Relaxed structures from a DFT study of S on O's site next to interstitial O in SiO2 (P3221)

They can include metastable forms, forms that only their symmetry keeps from distorting, and reference structures, such as a clean host or a free molecule. Many lattices were held, and may come from another functional. Learned potentials proposed many of the starting structures, and made any amorphous part.

A supercell with the defect (96 O, 1 S and 48 Si atoms), relaxed in r2SCAN:
145
Lattice="-12.2981 4.2602 0 -2.4596 -12.7805 0 7.3788 4.2602 10.8321" pbc="T T T"
Si -6.02 -10.422 0.002
Si -8.499 -6.263 0.021
Si -3.633 -6.254 0.025
Si -1.232 -2.108 0.043
O -11.838 -5.902 0.531
S -2.014 -11.855 0.646
O -9.595 -1.807 0.641
O -12.044 2.297 0.642
O -7.054 2.525 0.609
O -4.601 -10.081 0.704
O -7.045 -6.019 0.671
O -2.17 -5.988 0.651
O -4.646 -1.778 0.658
O -12.048 -2.617 1.138
O -7.109 -2.518 1.126
O -9.514 1.833 1.123
O -4.594 1.855 1.142
O -9.488 -6.788 1.192
O -4.607 -6.747 1.219
O -2.209 -2.536 1.251
Si -1.189 -6.564 1.803
Si -10.97 -6.498 1.771
Si -8.556 -2.276 1.788
Si -3.686 -2.307 1.847
Si -10.971 1.95 1.795
Si -6.065 2.019 1.781
O -2.272 -10.788 1.931
Si -6.075 -6.544 1.854
Si -3.884 -10.572 2.061
O -11.582 -7.857 2.382
O -1.812 -7.913 2.437
O -4.215 -3.705 2.45
O -6.564 0.612 2.4
O -6.616 -7.936 2.466
O -9.052 -3.657 2.452
O -11.364 0.531 2.457
O -2.074 0.792 2.451
O 1.355 -1.165 2.943
O -8.447 -1.146 2.938
O -10.928 -5.404 2.96
O -1.018 -5.447 2.962
O -3.651 -1.219 3.047
O -6.043 3.108 2.976
O -6.038 -5.465 3.06
O -3.913 -9.445 3.206
Si -7.556 -8.546 3.635
Si -9.991 -4.267 3.613
Si -0.075 -4.298 3.586
Si -7.498 -0.007 3.573
Si -10.003 4.257 3.569
Si -2.714 -8.449 3.672
Si -5.132 -4.273 3.656
Si -2.764 -0.019 3.655
O -0.996 -3.094 4.135
O -6.078 -3.107 4.238
O -8.45 1.128 4.209
O -8.481 -7.399 4.289
O -3.493 -7.208 4.311
O -10.922 -3.119 4.258
O 1.377 1.089 4.308
O -3.711 1.007 4.45
O -1.601 -0.582 4.625
O -1.744 -9.166 4.747
O -9.006 3.637 4.682
O -9.053 -4.882 4.775
O 0.796 -4.886 4.813
O -6.562 -0.603 4.753
O -4.173 3.588 4.795
O -4.195 -4.787 4.871
Si -1.05 -1.95 5.274
Si -8.541 -6.26 5.434
Si 1.307 -6.279 5.441
Si -6.071 -1.993 5.412
Si -8.499 2.266 5.354
Si 1.289 2.259 5.41
Si -3.617 -6.152 5.508
Si -3.655 2.234 5.498
O 0.402 -1.71 5.933
O -4.594 -1.822 6.047
O -7.027 2.508 5.972
O 2.75 2.541 6.039
O -7.078 -6.029 6.071
O -2.158 -5.913 6.144
O -9.544 -1.795 6.11
O -2.164 2.468 6.063
O -2.044 -2.431 6.44
O -4.618 -6.768 6.624
O 0.288 -6.789 6.584
O -7.072 -2.472 6.583
O 2.817 -2.469 6.553
O 0.311 1.774 6.602
O -7.088 6.063 6.611
O -4.603 1.811 6.732
Si -3.49 -2.324 7.119
Si 1.335 -2.231 7.149
Si -6.085 -6.512 7.248
Si -6.123 2.014 7.216
Si -1.154 1.991 7.233
Si 3.738 2.05 7.222
Si -1.149 -6.507 7.254
Si -8.519 -2.285 7.259
O -3.809 -3.833 7.641
O -1.699 -7.901 7.848
O 0.76 -3.604 7.779
O -6.704 0.632 7.799
O -8.99 -3.687 7.909
O -1.65 0.598 7.87
O 3.237 0.657 7.864
O -4.191 4.929 7.943
O -5.945 -5.321 8.34
O -3.425 -1.255 8.339
O 1.369 -1.124 8.328
O -1.026 -5.425 8.445
O 3.828 -5.441 8.441
O -6.121 3.131 8.375
O -1.112 3.117 8.395
O 3.773 3.192 8.369
Si -4.839 -4.248 8.815
Si -0.111 -4.22 8.998
Si -2.577 -0.059 9.016
Si -7.551 0.007 9.025
Si 2.295 0.009 9.006
Si -5.146 4.222 9.047
Si -0.169 4.266 9.019
Si 2.32 -8.527 9.055
O -5.546 -2.835 9.149
O -3.567 1.048 9.65
O 1.353 1.151 9.646
O -1.094 5.43 9.644
O 1.481 -7.319 9.715
O -1.053 -3.094 9.661
O 3.815 -3.142 9.719
O -6.133 5.294 9.721
O -4.068 -4.822 10.113
O 0.869 -4.793 10.144
O -6.492 -0.553 10.121
O -1.648 -0.62 10.215
O 3.204 -0.633 10.18
O -4.203 3.543 10.167
O 5.636 3.519 10.203
O 0.771 3.656 10.185
Si -5.774 -1.948 10.479
Si -3.663 2.168 10.816
Si 1.283 2.261 10.817
Si -1.131 6.568 10.791
